Relaxed structures from a DFT study of one N2 molecule in amorphous SiO2 of ordinary density, built by bond switching

They can include metastable forms, forms that only their symmetry keeps from distorting, and reference structures, such as a clean host or a free molecule. Many lattices were held, and may come from another functional. Learned potentials proposed many of the starting structures, and made any amorphous part.

A cell of the film with one added N2 (2 N, 72 O and 36 Si atoms), relaxed in r2SCAN+rVV10:
110
Lattice="11.4736 -0.0579 0.1384 -0.0578 11.8644 0.1829 0.1383 0.1832 11.6445" pbc="T T T"
O 4.26 7.212 0.295
O 5.995 10.28 0.288
O 9.325 9.633 0.508
Si 4.935 3.079 0.724
O 6.52 2.808 0.79
O 9.516 4.302 0.758
Si 0.606 0.995 0.892
O 11.337 2.362 0.931
O 10.974 11.587 0.997
O 8.817 1.767 1.073
O 4.742 4.55 1.382
Si 9.923 2.902 1.476
O 4.122 1.961 1.583
O 2.115 8.227 1.58
Si 3.668 7.796 1.664
Si 10.196 10.339 1.662
Si 5.689 10.144 1.862
O 4.478 9.12 2.088
O 11.242 9.243 2.214
O 1.271 0.781 2.33
O 5.35 11.609 2.414
Si 1.172 8.882 2.728
O 6.933 9.562 2.696
Si 4.613 1.008 2.806
Si 4.835 5.346 2.799
O 3.824 6.599 2.752
O 9.213 10.813 2.874
O 10.121 3.158 3.044
O 6.319 5.946 3.185
O 1.897 10.198 3.33
O 3.395 0.488 3.73
O 5.628 1.88 3.701
O 8.888 5.371 3.707
Si 8.13 9.909 3.697
Si 1.848 11.771 3.705
O 0.978 7.754 3.86
O 4.445 4.282 3.977
Si 10.088 4.355 4.113
O 8.87 8.528 4.149
O 11.447 5.237 4.194
Si 7.393 5.431 4.295
Si 5.493 3.205 4.609
O 6.941 3.915 4.666
O 1.028 0.111 4.858
Si 0.388 6.643 4.855
N 5.06 8.435 5.067
O 7.608 10.588 5.098
N 3.961 8.481 5.232
O 10.798 9.866 5.279
O 9.83 3.614 5.518
Si 9.786 8.604 5.493
O 9.987 0.493 5.655
O 7.463 6.244 5.711
O 10.547 7.213 5.732
O 1.428 6.289 6.021
Si 11.174 11.299 5.953
O 5.036 2.741 6.08
O 7.427 1.71 6.348
Si 8.838 0.969 6.721
Si 7.745 10.157 6.685
O 5.332 0.232 6.829
O 8.83 8.958 6.757
Si 5.92 1.723 6.974
Si 9.784 3.597 7.122
Si 7.468 5.72 7.252
O 3.646 6.263 7.321
O 0.104 11.018 7.335
O 6.348 9.736 7.373
O 6.012 5.09 7.546
Si 2.068 6.599 7.458
O 8.3 11.426 7.549
O 8.6 4.604 7.57
O 9.538 2.08 7.668
O 11.235 4.027 7.661
O 1.972 8.167 7.843
O 3.782 10.151 7.754
Si 5.242 10.791 7.951
Si 4.597 5.366 8.254
O 7.697 6.941 8.269
O 5.748 2.162 8.54
O 3.855 3.969 8.501
O 1.378 5.734 8.654
Si 2.821 9.254 8.69
Si 0.397 11.059 8.916
Si 0.381 4.49 8.959
O 0.657 0.755 9.091
O 3.204 1.585 9.204
Si 4.396 2.678 9.294
O 1.727 10.235 9.356
O 5.584 11.2 9.488
O 1.171 3.26 9.655
O 4.792 6.085 9.688
O 3.839 8.556 9.739
Si 1.705 1.735 9.817
Si 7.846 7.235 9.849
O 10.634 10.359 9.842
O 10.587 4.878 10.005
O 9.092 8.226 10.091
O 8.038 10.588 10.107
Si 4.878 7.517 10.419
O 6.457 7.922 10.366
O 8.456 3.232 10.479
Si 9.332 9.752 10.545
O 8.179 5.855 10.635
Si 6.703 11.272 10.659
O 4.635 3.13 10.825
Si 9.222 4.641 10.839
O 7.158 0.919 10.917
O 1.84 1.247 11.358
Si 7.803 2.227 11.597

A cell of the film with one added N2 (2 N, 72 O and 36 Si atoms), relaxed in r2SCAN+rVV10:
110
Lattice="11.4736 -0.0579 0.1384 -0.0578 11.8644 0.1829 0.1383 0.1832 11.6445" pbc="T T T"
O 4.321 7.33 0.296
O 6.033 10.381 0.276
O 9.383 9.723 0.498
Si 4.978 3.189 0.718
O 6.564 2.919 0.78
O 9.546 4.399 0.758
Si 0.653 1.098 0.879
O 11.374 2.46 0.928
O 11.027 11.684 0.979
O 8.855 1.861 1.058
O 4.784 4.659 1.376
Si 9.958 2.997 1.469
O 4.167 2.072 1.58
O 2.169 8.32 1.573
Si 10.254 10.436 1.648
Si 3.726 7.905 1.669
Si 5.736 10.253 1.855
O 4.525 9.234 2.1
O 11.298 9.341 2.206
O 1.321 0.873 2.315
O 5.407 11.723 2.399
Si 1.227 8.977 2.718
O 6.984 9.669 2.684
Si 4.663 1.114 2.798
Si 4.891 5.453 2.795
O 3.888 6.713 2.76
O 9.271 10.915 2.858
O 10.153 3.254 3.038
O 6.382 6.045 3.167
O 1.959 10.291 3.317
O 3.445 0.587 3.718
O 5.679 1.982 3.695
O 8.948 5.481 3.713
Si 8.187 10.013 3.678
Si 1.901 11.864 3.688
O 1.036 7.855 3.859
O 4.511 4.389 3.975
O 0.026 5.395 4.036
Si 10.14 4.452 4.105
O 8.919 8.626 4.13
Si 7.447 5.534 4.285
Si 5.557 3.309 4.601
O 7.007 4.014 4.653
O 1.077 0.19 4.839
Si 0.437 6.738 4.842
O 7.665 10.69 5.08
N 1.885 3.081 5.153
O 10.843 9.958 5.267
O 9.894 3.71 5.511
Si 9.832 8.697 5.476
O 10.04 0.591 5.645
O 7.493 6.354 5.698
O 10.593 7.307 5.715
Si 11.222 11.39 5.939
O 1.47 6.378 6.014
O 5.101 2.85 6.074
N 2.021 2.871 6.237
O 7.479 1.804 6.345
Si 8.891 1.063 6.714
O 8.874 9.05 6.739
Si 7.795 10.254 6.666
O 5.374 0.337 6.819
Si 5.972 1.824 6.971
Si 9.819 3.698 7.114
Si 7.503 5.824 7.238
O 3.688 6.368 7.314
O 6.389 9.831 7.331
O 0.153 11.115 7.322
O 8.621 4.692 7.545
O 6.049 5.2 7.542
Si 2.11 6.699 7.45
O 8.353 11.518 7.536
O 9.592 2.178 7.658
O 11.25 4.161 7.669
O 3.83 10.238 7.728
O 2.013 8.271 7.822
Si 5.288 10.883 7.924
Si 4.636 5.474 8.252
O 7.75 7.04 8.257
O 5.794 2.264 8.535
O 3.901 4.074 8.498
O 1.423 5.84 8.651
Si 2.867 9.353 8.672
Si 0.446 11.16 8.903
Si 0.419 4.602 8.96
O 0.703 0.856 9.077
O 3.252 1.688 9.197
Si 4.441 2.782 9.288
O 1.778 10.339 9.34
O 5.637 11.282 9.464
O 1.209 3.363 9.639
O 4.827 6.19 9.689
O 3.877 8.657 9.73
Si 1.75 1.841 9.799
Si 7.891 7.338 9.836
O 10.684 10.458 9.829
O 10.635 4.99 10.02
O 9.134 8.332 10.075
O 8.092 10.703 10.108
O 6.5 8.028 10.345
Si 4.922 7.625 10.414
O 8.498 3.337 10.467
Si 9.383 9.855 10.535
O 8.22 5.96 10.629
Si 6.744 11.373 10.647
O 4.679 3.235 10.819
Si 9.261 4.745 10.838
O 7.184 1.026 10.903
O 1.883 1.359 11.343
Si 7.84 2.329 11.583
